Relaxed structures from a DFT study of PH3 adsorbed on Ni/Si-terminated NiSi(111)

They can include metastable forms and reference structures, such as a clean host or a free molecule. Learned potentials proposed many of the starting structures, and made any amorphous part.

A slab (H3Ni42PSi48), relaxed in rev-vdW-DF2 with the first 51 atoms held:
94
Lattice="12.2077 0 0 -3.6401 9.4845 0 0 0 25" pbc="T T F"
Si 10.925 0.632 6
Si 5.643 3.794 6
Si 0.36 6.955 6
Ni 10.224 2.833 6.214
Ni 4.942 5.995 6.214
Ni -0.341 9.156 6.214
Si 5.426 0.475 6.349
Si 0.144 3.637 6.349
Si 7.069 6.798 6.349
Si 1.746 1.488 6.425
Si 8.671 4.65 6.425
Si 3.389 7.811 6.425
Ni 3.874 2.291 6.56
Ni -1.409 5.453 6.56
Ni 5.516 8.614 6.56
Si 8.455 1.331 6.774
Si 3.172 4.492 6.774
Si -2.11 7.654 6.774
Ni 6.365 2.25 7.511
Ni 1.083 5.412 7.511
Ni 8.008 8.573 7.511
Ni -0.119 1.743 7.78
Ni 6.806 4.905 7.78
Ni 1.523 8.066 7.78
Si 9.998 2.662 8.517
Si 4.716 5.824 8.517
Si -0.567 8.985 8.517
Ni 2.372 1.702 8.731
Ni 9.297 4.863 8.731
Ni 4.015 8.025 8.731
Si 6.102 0.357 8.942
Si 4.499 2.505 8.866
Si 0.82 3.518 8.942
Si -0.783 5.667 8.866
Si 7.745 6.68 8.942
Si 6.142 8.828 8.866
Ni 8.229 1.16 9.077
Ni 2.947 4.321 9.077
Ni -2.336 7.483 9.077
Si 0.603 0.2 9.291
Si 7.528 3.361 9.291
Si 2.246 6.522 9.291
Ni 10.721 1.119 10.028
Ni 5.438 4.28 10.028
Ni 0.156 7.441 10.028
Ni 4.236 0.612 10.296
Ni -1.046 3.773 10.296
Ni 5.879 6.934 10.296
Si 2.147 1.531 11.033
Si 9.072 4.692 11.033
Si 3.789 7.854 11.033
Ni 6.721 0.563 11.225
Ni 1.441 3.72 11.221
Ni 8.365 6.875 11.224
Si 8.861 1.357 11.394
Si 3.575 4.515 11.402
Si -1.704 7.667 11.415
Si 5.158 2.368 11.457
Si -0.111 5.529 11.493
Si 6.82 8.694 11.475
Ni 0.384 0.006 11.585
Ni 7.301 3.16 11.55
Ni 2.029 6.33 11.585
Si -0.314 2.228 11.794
Si 6.599 5.383 11.849
Si 1.323 8.548 11.793
Ni 9.771 3.142 12.531
Ni -0.795 9.465 12.541
Ni 4.482 6.3 12.594
Ni 3.277 2.604 12.842
Ni 4.918 8.974 12.813
Ni -2.002 5.779 12.859
Si 6.545 0.291 13.624
Si 1.264 3.472 13.62
Si 8.199 6.655 13.598
Ni 5.72 2.51 13.666
Ni 0.426 5.701 13.725
Ni 7.373 8.882 13.712
Si 7.851 3.203 13.874
Si 0.95 0.069 13.952
Si 9.504 1.258 14.021
Ni -0.495 1.883 13.991
Si 4.174 4.379 13.964
Si 2.552 6.389 13.964
Si -1.078 7.582 14.035
Ni 1.133 8.202 13.986
Si 4.185 0.919 14.249
Ni 6.392 5.078 14.152
Si 5.804 7.363 14.2
Si -1.099 4.084 14.252
P 6.405 5.183 16.336
H 7.338 6.049 16.976
H 6.698 3.989 17.058
H 5.245 5.571 17.066

A slab (H3Ni42PSi48), relaxed in rev-vdW-DF2 with the first 51 atoms held:
94
Lattice="12.2077 0 0 -3.6401 9.4845 0 0 0 25" pbc="T T F"
Si 10.925 0.632 6
Si 5.643 3.794 6
Si 0.36 6.955 6
Ni 10.224 2.833 6.214
Ni 4.942 5.995 6.214
Ni -0.341 9.156 6.214
Si 5.426 0.475 6.349
Si 0.144 3.637 6.349
Si 7.069 6.798 6.349
Si 1.746 1.488 6.425
Si 8.671 4.65 6.425
Si 3.389 7.811 6.425
Ni 3.874 2.291 6.56
Ni -1.409 5.453 6.56
Ni 5.516 8.614 6.56
Si 8.455 1.331 6.774
Si 3.172 4.492 6.774
Si -2.11 7.654 6.774
Ni 6.365 2.25 7.511
Ni 1.083 5.412 7.511
Ni 8.008 8.573 7.511
Ni -0.119 1.743 7.78
Ni 6.806 4.905 7.78
Ni 1.523 8.066 7.78
Si 9.998 2.662 8.517
Si 4.716 5.824 8.517
Si -0.567 8.985 8.517
Ni 2.372 1.702 8.731
Ni 9.297 4.863 8.731
Ni 4.015 8.025 8.731
Si 6.102 0.357 8.942
Si 4.499 2.505 8.866
Si 0.82 3.518 8.942
Si -0.783 5.667 8.866
Si 7.745 6.68 8.942
Si 6.142 8.828 8.866
Ni 8.229 1.16 9.077
Ni 2.947 4.321 9.077
Ni -2.336 7.483 9.077
Si 0.603 0.2 9.291
Si 7.528 3.361 9.291
Si 2.246 6.522 9.291
Ni 10.721 1.119 10.028
Ni 5.438 4.28 10.028
Ni 0.156 7.441 10.028
Ni 4.236 0.612 10.296
Ni -1.046 3.773 10.296
Ni 5.879 6.934 10.296
Si 2.147 1.531 11.033
Si 9.072 4.692 11.033
Si 3.789 7.854 11.033
Ni 6.722 0.555 11.227
Ni 8.367 6.878 11.227
Ni 1.421 3.73 11.277
Si 8.859 1.333 11.424
Si 3.573 4.5 11.416
Si -0.115 5.552 11.449
Si -1.706 7.681 11.406
Si 5.172 2.365 11.492
Si 6.809 8.687 11.484
Ni 0.377 0.003 11.574
Ni 7.307 3.17 11.582
Ni 2.022 6.329 11.585
Si -0.31 2.211 11.77
Si 6.607 5.386 11.801
Si 1.327 8.552 11.794
Ni 4.489 6.295 12.535
Ni -0.792 9.462 12.545
Ni 9.75 3.122 12.551
Ni -1.996 5.798 12.817
Ni 3.29 2.61 12.863
Ni 4.929 8.931 12.863
Si 6.56 0.294 13.632
Si 8.199 6.604 13.626
Ni 5.722 2.523 13.722
Si 1.268 3.411 13.684
Ni 0.451 5.668 13.686
Ni 7.378 8.835 13.707
Si 0.945 0.039 13.932
Si 2.586 6.356 13.935
Si 9.501 1.223 14.04
Ni -0.504 1.842 13.963
Si 7.857 3.212 13.954
Si 4.225 4.403 14.028
Ni 6.427 5.027 13.998
Si -1.05 7.554 14.021
Ni 1.156 8.176 13.985
Si -1.104 4.082 14.122
Si 4.202 0.899 14.248
Si 5.842 7.23 14.24
P 10.388 4.266 16.336
H 9.772 5.472 16.77
H 9.518 3.275 16.858
H -0.731 4.177 17.241

A slab (H3Ni42PSi48), relaxed in rev-vdW-DF2 with the first 51 atoms held:
94
Lattice="12.2077 0 0 -3.6401 9.4845 0 0 0 25" pbc="T T F"
Si 10.925 0.632 6
Si 5.643 3.794 6
Si 0.36 6.955 6
Ni 10.224 2.833 6.214
Ni 4.942 5.995 6.214
Ni -0.341 9.156 6.214
Si 5.426 0.475 6.349
Si 0.144 3.637 6.349
Si 7.069 6.798 6.349
Si 1.746 1.488 6.425
Si 8.671 4.65 6.425
Si 3.389 7.811 6.425
Ni 3.874 2.291 6.56
Ni -1.409 5.453 6.56
Ni 5.516 8.614 6.56
Si 8.455 1.331 6.774
Si 3.172 4.492 6.774
Si -2.11 7.654 6.774
Ni 6.365 2.25 7.511
Ni 1.083 5.412 7.511
Ni 8.008 8.573 7.511
Ni -0.119 1.743 7.78
Ni 6.806 4.905 7.78
Ni 1.523 8.066 7.78
Si 9.998 2.662 8.517
Si 4.716 5.824 8.517
Si -0.567 8.985 8.517
Ni 2.372 1.702 8.731
Ni 9.297 4.863 8.731
Ni 4.015 8.025 8.731
Si 6.102 0.357 8.942
Si 4.499 2.505 8.866
Si 0.82 3.518 8.942
Si -0.783 5.667 8.866
Si 7.745 6.68 8.942
Si 6.142 8.828 8.866
Ni 8.229 1.16 9.077
Ni 2.947 4.321 9.077
Ni -2.336 7.483 9.077
Si 0.603 0.2 9.291
Si 7.528 3.361 9.291
Si 2.246 6.522 9.291
Ni 10.721 1.119 10.028
Ni 5.438 4.28 10.028
Ni 0.156 7.441 10.028
Ni 4.236 0.612 10.296
Ni -1.046 3.773 10.296
Ni 5.879 6.934 10.296
Si 2.147 1.531 11.033
Si 9.072 4.692 11.033
Si 3.789 7.854 11.033
Ni 6.722 0.555 11.227
Ni 8.367 6.878 11.227
Ni 1.421 3.73 11.277
Si 8.859 1.333 11.424
Si 3.572 4.5 11.416
Si -0.115 5.552 11.449
Si -1.706 7.681 11.406
Si 5.172 2.365 11.493
Si 6.809 8.687 11.484
Ni 0.377 0.002 11.574
Ni 7.307 3.17 11.582
Ni 2.021 6.329 11.585
Si -0.309 2.211 11.77
Si 6.607 5.386 11.801
Si 1.326 8.552 11.794
Ni 4.489 6.295 12.535
Ni -0.792 9.463 12.546
Ni 9.75 3.122 12.55
Ni -1.996 5.798 12.816
Ni 3.29 2.61 12.864
Ni 4.929 8.931 12.863
Si 6.56 0.294 13.633
Si 8.199 6.605 13.625
Ni 5.723 2.523 13.721
Si 1.268 3.411 13.684
Ni 0.449 5.667 13.686
Ni 7.378 8.835 13.707
Si 0.945 0.04 13.932
Si 2.585 6.356 13.936
Si 9.501 1.223 14.039
Ni -0.505 1.843 13.963
Si 7.858 3.213 13.954
Si 4.224 4.403 14.028
Ni 6.427 5.027 13.998
Si -1.051 7.554 14.021
Ni 1.156 8.176 13.985
Si -1.107 4.082 14.124
Si 4.202 0.899 14.248
Si 5.841 7.23 14.24
P 10.364 4.267 16.332
H 9.711 5.459 16.753
H 9.523 3.255 16.861
H -0.757 4.221 17.244

A slab (H3Ni42PSi48), relaxed in rev-vdW-DF2 with the first 51 atoms held:
94
Lattice="12.2077 0 0 -3.6401 9.4845 0 0 0 25" pbc="T T F"
Si 10.925 0.632 6
Si 5.643 3.794 6
Si 0.36 6.955 6
Ni 10.224 2.833 6.214
Ni 4.942 5.995 6.214
Ni -0.341 9.156 6.214
Si 5.426 0.475 6.349
Si 0.144 3.637 6.349
Si 7.069 6.798 6.349
Si 1.746 1.488 6.425
Si 8.671 4.65 6.425
Si 3.389 7.811 6.425
Ni 3.874 2.291 6.56
Ni -1.409 5.453 6.56
Ni 5.516 8.614 6.56
Si 8.455 1.331 6.774
Si 3.172 4.492 6.774
Si -2.11 7.654 6.774
Ni 6.365 2.25 7.511
Ni 1.083 5.412 7.511
Ni 8.008 8.573 7.511
Ni -0.119 1.743 7.78
Ni 6.806 4.905 7.78
Ni 1.523 8.066 7.78
Si 9.998 2.662 8.517
Si 4.716 5.824 8.517
Si -0.567 8.985 8.517
Ni 2.372 1.702 8.731
Ni 9.297 4.863 8.731
Ni 4.015 8.025 8.731
Si 6.102 0.357 8.942
Si 4.499 2.505 8.866
Si 0.82 3.518 8.942
Si -0.783 5.667 8.866
Si 7.745 6.68 8.942
Si 6.142 8.828 8.866
Ni 8.229 1.16 9.077
Ni 2.947 4.321 9.077
Ni -2.336 7.483 9.077
Si 0.603 0.2 9.291
Si 7.528 3.361 9.291
Si 2.246 6.522 9.291
Ni 10.721 1.119 10.028
Ni 5.438 4.28 10.028
Ni 0.156 7.441 10.028
Ni 4.236 0.612 10.296
Ni -1.046 3.773 10.296
Ni 5.879 6.934 10.296
Si 2.147 1.531 11.033
Si 9.072 4.692 11.033
Si 3.789 7.854 11.033
Ni 6.718 0.549 11.222
Ni 1.441 3.708 11.211
Ni 8.372 6.878 11.223
Si 8.853 1.33 11.406
Si 3.57 4.501 11.406
Si -1.699 7.652 11.414
Si 5.167 2.367 11.49
Si 6.809 8.683 11.489
Ni 0.379 0.001 11.569
Ni 7.302 3.161 11.57
Si -0.106 5.503 11.579
Ni 2.004 6.322 11.614
Si -0.333 2.217 11.786
Si 6.625 5.384 11.789
Si 1.316 8.551 11.787
Ni 9.75 3.126 12.511
Ni 4.51 6.296 12.496
Ni -0.805 9.467 12.538
Ni 3.281 2.626 12.856
Ni -1.984 5.77 12.9
Ni 4.918 8.941 12.861
Si 6.541 0.322 13.621
Si 1.231 3.401 13.57
Si 8.189 6.62 13.629
Ni 5.707 2.548 13.719
Ni 7.35 8.854 13.718
Si 0.915 0.059 13.939
Si 7.85 3.21 13.938
Si 2.657 6.502 13.89
Si 9.477 1.252 14.036
Ni -0.516 1.864 13.987
Si 4.196 4.441 14.029
Ni 6.42 5.034 13.981
Ni 0.454 5.683 13.963
Si -1.102 7.612 14.005
Ni 1.129 8.231 13.981
Si 4.178 0.939 14.248
Si 5.826 7.23 14.244
Si -1.211 4.025 14.266
P 0.628 5.505 16.155
H 0.933 4.228 16.708
H 1.624 6.274 16.826
H -0.479 5.843 16.986
